Relaxed structures: P63/mmc Mg(0001) on P63mc AlN(0001)A

4 cells of Mg(0001) on 4 of AlN(0001)A, with [2-1-10] along [11-20]; the film is strained by −1.3% and −1.3% in the plane and +0.7% along its normal. The learned potential PET-MAD placed the film on the substrate, for up to three pairs of terminations. DFT then relaxed up to 6 Å on each side of the interface, with the rest of the substrate held and the rest of the film rigid, and the same atoms of each slab alone.

The interface (36 Al, 20 Mg and 36 N atoms), relaxed in r2SCAN+rVV10:
92
Lattice="6.2031 0 0 -3.1016 5.3721 0 0 0 48" pbc="T T F"
N 1.55 0.866 7.335
N -0.026 3.592 7.335
N 3.122 3.594 7.332
Al -1.552 4.475 7.782
Al 0.213 1.912 7.868
Al 2.885 1.915 7.867
Al 1.548 4.227 7.867
N -0.023 1.776 9.723
N 3.123 1.777 9.721
N 1.55 4.501 9.721
N -1.551 4.476 9.751
Al 1.55 0.866 10.297
Al 4.651 0.894 10.322
Al -0.026 3.595 10.296
Al 3.126 3.595 10.297
N 1.551 0.895 12.194
N 4.652 0.895 12.194
N 0 3.581 12.194
N 3.102 3.581 12.194
Al 0 1.791 12.782
Al 3.102 1.791 12.782
Al -1.551 4.477 12.782
Al 1.551 4.477 12.782
N 0 1.791 14.679
N 3.102 1.791 14.679
N -1.551 4.477 14.679
N 1.551 4.477 14.679
Al 1.551 0.895 15.268
Al 4.652 0.895 15.268
Al 0 3.581 15.268
Al 3.102 3.581 15.268
N 1.551 0.895 17.165
N 4.652 0.895 17.165
N 0 3.581 17.165
N 3.102 3.581 17.165
Al 0 1.791 17.754
Al 3.102 1.791 17.754
Al -1.551 4.477 17.754
Al 1.551 4.477 17.754
N 0 1.791 19.651
N 3.102 1.791 19.651
N -1.551 4.477 19.651
N 1.551 4.477 19.651
Al 1.551 0.895 20.24
Al 4.652 0.895 20.24
Al 0 3.581 20.24
Al 3.102 3.581 20.24
N 1.551 0.895 22.137
N 4.652 0.895 22.137
N 0 3.581 22.137
N 3.102 3.581 22.137
Al 0 1.791 22.726
Al 3.102 1.791 22.726
Al -1.551 4.477 22.726
Al 1.551 4.477 22.726
N 0 1.79 24.626
N 3.102 1.79 24.629
N -1.55 4.476 24.629
N 1.552 4.476 24.628
Al 1.549 0.896 25.209
Al 4.655 0.895 25.21
Al 0.001 3.579 25.21
Al 3.103 3.581 25.198
N 1.55 0.896 27.11
N 4.655 0.894 27.112
N 0.003 3.579 27.112
N 3.105 3.579 27.115
Al 3.103 1.778 27.697
Al -1.539 4.481 27.697
Al 1.546 4.479 27.706
Al 0.001 1.79 27.765
N -0.001 1.79 29.583
Mg 4.6 0.863 30.249
Mg 0 3.642 30.249
Mg 3.097 3.582 30.238
Mg 1.601 0.865 30.253
Mg -0.008 1.794 32.942
Mg 3.088 1.795 32.911
Mg -1.563 4.483 32.911
Mg 1.54 4.481 32.92
Mg 1.524 0.909 35.573
Mg 4.625 0.909 35.573
Mg -0.027 3.595 35.573
Mg 3.074 3.595 35.573
Mg -0.026 1.803 38.185
Mg 3.076 1.803 38.185
Mg -1.577 4.489 38.185
Mg 1.525 4.489 38.185
Mg 1.524 0.909 40.817
Mg 4.625 0.909 40.817
Mg -0.027 3.595 40.817
Mg 3.075 3.595 40.817

The slab of P63mc AlN(0001)A alone (36 Al and 36 N atoms), relaxed in r2SCAN+rVV10:
72
Lattice="6.2031 0 0 -3.1016 5.3721 0 0 0 35.84" pbc="T T F"
N 1.55 0.866 7.124
N -0.026 3.592 7.123
N 3.122 3.594 7.121
Al -1.552 4.475 7.57
Al 0.213 1.912 7.657
Al 2.885 1.915 7.656
Al 1.548 4.227 7.656
N -0.023 1.776 9.511
N 3.123 1.777 9.51
N -1.551 4.476 9.539
N 1.55 4.501 9.51
Al 1.55 0.866 10.085
Al 4.651 0.894 10.111
Al -0.026 3.595 10.085
Al 3.126 3.595 10.085
N 1.551 0.895 11.982
N 4.652 0.895 11.982
N 0 3.581 11.982
N 3.102 3.581 11.982
Al 0 1.791 12.571
Al 3.102 1.791 12.571
Al -1.551 4.477 12.571
Al 1.551 4.477 12.571
N 0 1.791 14.468
N 3.102 1.791 14.468
N -1.551 4.477 14.468
N 1.551 4.477 14.468
Al 1.551 0.895 15.056
Al 4.652 0.895 15.056
Al 0 3.581 15.056
Al 3.102 3.581 15.056
N 1.551 0.895 16.954
N 4.652 0.895 16.954
N 0 3.581 16.954
N 3.102 3.581 16.954
Al 0 1.791 17.542
Al 3.102 1.791 17.542
Al -1.551 4.477 17.542
Al 1.551 4.477 17.542
N 0 1.791 19.44
N 3.102 1.791 19.44
N -1.551 4.477 19.44
N 1.551 4.477 19.44
Al 1.551 0.895 20.028
Al 4.652 0.895 20.028
Al 0 3.581 20.028
Al 3.102 3.581 20.028
N 1.551 0.895 21.926
N 4.652 0.895 21.926
N 0 3.581 21.926
N 3.102 3.581 21.926
Al 0 1.791 22.514
Al 3.102 1.791 22.514
Al -1.551 4.477 22.514
Al 1.551 4.477 22.514
N -0.026 1.776 24.414
N 3.127 1.776 24.414
N -1.551 4.477 24.405
N 1.551 4.507 24.414
Al 1.551 0.924 24.944
Al 0.024 3.567 24.944
Al 3.077 3.567 24.944
Al 4.652 0.895 25.181
N 1.55 0.872 26.804
N -0.021 3.593 26.804
N 3.122 3.593 26.804
Al -1.551 4.477 26.981
N 4.652 0.895 27.28
Al 0.187 1.899 27.657
Al 2.914 1.899 27.657
Al 1.55 4.26 27.657
N 1.55 2.686 28.728

The strained slab of P63/mmc Mg(0001) alone (20 Mg atoms), relaxed in r2SCAN+rVV10:
20
Lattice="6.2031 0 0 -3.1016 5.3721 0 0 0 24" pbc="T T F"
Mg 1.551 0.89 6.761
Mg 4.651 0.89 6.758
Mg -0.001 3.577 6.758
Mg 3.101 3.576 6.762
Mg 0.001 1.785 9.388
Mg 3.102 1.785 9.394
Mg -1.55 4.471 9.392
Mg 1.551 4.471 9.393
Mg 1.549 0.887 11.997
Mg 4.651 0.887 11.997
Mg -0.001 3.573 11.997
Mg 3.1 3.573 11.997
Mg 0 1.781 14.609
Mg 3.102 1.781 14.609
Mg -1.551 4.467 14.609
Mg 1.551 4.467 14.609
Mg 1.55 0.887 17.242
Mg 4.651 0.887 17.242
Mg -0.001 3.573 17.242
Mg 3.1 3.573 17.242

The interface (36 Al, 20 Mg and 36 N atoms), relaxed in r2SCAN+rVV10:
92
Lattice="6.2031 0 0 -3.1016 5.3721 0 0 0 48" pbc="T T F"
Al 4.652 2.683 7.217
N 4.652 1.018 8.059
N -0.111 3.517 8.062
N 3.21 3.516 8.061
N 1.548 0.893 8.303
Al 1.549 4.474 8.461
Al 0.085 1.739 8.819
Al 3.015 1.738 8.819
Al -1.552 4.575 8.819
N 1.549 4.475 10.476
N -0.009 1.795 10.682
N 3.11 1.794 10.683
N -1.552 4.465 10.683
Al 1.55 0.893 11.236
Al 4.651 0.88 11.219
Al 0.01 3.589 11.219
Al 3.088 3.586 11.217
N 1.551 0.895 13.113
N 4.652 0.895 13.113
N 0 3.581 13.113
N 3.102 3.581 13.113
Al 0 1.791 13.701
Al 3.102 1.791 13.701
Al -1.551 4.477 13.701
Al 1.551 4.477 13.701
N 0 1.791 15.599
N 3.102 1.791 15.599
N -1.551 4.477 15.599
N 1.551 4.477 15.599
Al 1.551 0.895 16.187
Al 4.652 0.895 16.187
Al 0 3.581 16.187
Al 3.102 3.581 16.187
N 1.551 0.895 18.084
N 4.652 0.895 18.084
N 0 3.581 18.084
N 3.102 3.581 18.084
Al 0 1.791 18.673
Al 3.102 1.791 18.673
Al -1.551 4.477 18.673
Al 1.551 4.477 18.673
N 0 1.791 20.57
N 3.102 1.791 20.57
N -1.551 4.477 20.57
N 1.551 4.477 20.57
Al 1.551 0.895 21.159
Al 4.652 0.895 21.159
Al 0 3.581 21.159
Al 3.102 3.581 21.159
N 1.551 0.895 23.056
N 4.652 0.895 23.056
N 0 3.581 23.056
N 3.102 3.581 23.056
Al -0.011 1.797 23.645
Al 3.113 1.797 23.646
Al -1.551 4.464 23.646
Al 1.551 4.477 23.642
N -0.015 1.799 25.549
N 1.551 4.477 25.521
N 3.117 1.799 25.551
N -1.551 4.459 25.551
Al 1.55 0.895 25.995
Al 4.654 0.854 26.181
Al 0.036 3.601 26.182
Al 3.065 3.602 26.181
N 1.551 0.895 27.878
N 4.653 0.92 28.065
N -0.021 3.568 28.065
N 3.122 3.569 28.066
Al 0.009 1.786 28.314
Al 3.094 1.786 28.303
Al -1.55 4.485 28.303
Mg 4.653 0.822 30.34
Mg 0.063 3.616 30.341
Mg 3.04 3.617 30.344
Mg 1.548 0.896 30.746
Mg 1.547 4.478 33.033
Mg -0.023 1.803 33.187
Mg 3.114 1.804 33.181
Mg -1.557 4.458 33.181
Mg 1.55 0.895 35.806
Mg 4.651 0.895 35.806
Mg -0.001 3.582 35.806
Mg 3.101 3.582 35.806
Mg 0 1.789 38.417
Mg 3.102 1.789 38.417
Mg -1.55 4.475 38.417
Mg 1.551 4.475 38.417
Mg 1.55 0.896 41.05
Mg 4.652 0.896 41.05
Mg -0.001 3.582 41.05
Mg 3.101 3.582 41.05

The slab of P63mc AlN(0001)A alone (36 Al and 36 N atoms), relaxed in r2SCAN+rVV10:
72
Lattice="6.2031 0 0 -3.1016 5.3721 0 0 0 34.56" pbc="T T F"
Al 4.652 2.683 6.753
N 4.652 1.018 7.594
N -0.111 3.517 7.598
N 3.21 3.516 7.597
N 1.548 0.893 7.839
Al 1.549 4.474 7.996
Al 0.085 1.739 8.355
Al 3.015 1.738 8.354
Al -1.552 4.575 8.354
N 1.549 4.475 10.012
N -0.009 1.795 10.218
N 3.11 1.794 10.219
N -1.552 4.465 10.219
Al 1.55 0.893 10.772
Al 4.651 0.88 10.755
Al 0.01 3.589 10.754
Al 3.088 3.586 10.752
N 1.551 0.895 12.648
N 4.652 0.895 12.648
N 0 3.581 12.648
N 3.102 3.581 12.648
Al 0 1.791 13.237
Al 3.102 1.791 13.237
Al -1.551 4.477 13.237
Al 1.551 4.477 13.237
N 0 1.791 15.134
N 3.102 1.791 15.134
N -1.551 4.477 15.134
N 1.551 4.477 15.134
Al 1.551 0.895 15.723
Al 4.652 0.895 15.723
Al 0 3.581 15.723
Al 3.102 3.581 15.723
N 1.551 0.895 17.62
N 4.652 0.895 17.62
N 0 3.581 17.62
N 3.102 3.581 17.62
Al 0 1.791 18.209
Al 3.102 1.791 18.209
Al -1.551 4.477 18.209
Al 1.551 4.477 18.209
N 0 1.791 20.106
N 3.102 1.791 20.106
N -1.551 4.477 20.106
N 1.551 4.477 20.106
Al 1.551 0.895 20.695
Al 4.652 0.895 20.695
Al 0 3.581 20.695
Al 3.102 3.581 20.695
N 1.551 0.895 22.592
N 4.652 0.895 22.592
N 0 3.581 22.592
N 3.102 3.581 22.592
Al -0.004 1.793 23.193
Al 3.106 1.793 23.193
Al -1.551 4.472 23.194
Al 1.551 4.477 23.179
N 1.55 4.477 25.041
N 0 1.79 25.095
N 3.101 1.791 25.095
N -1.551 4.477 25.095
Al 1.551 0.895 25.599
Al 4.652 0.85 25.715
Al 0.039 3.604 25.716
Al 3.061 3.604 25.717
N 1.551 0.895 27.588
N 4.651 0.931 27.565
N -0.031 3.564 27.565
N 3.129 3.566 27.565
Al -0.036 1.812 27.806
Al 3.137 1.814 27.806
Al -1.553 4.434 27.805
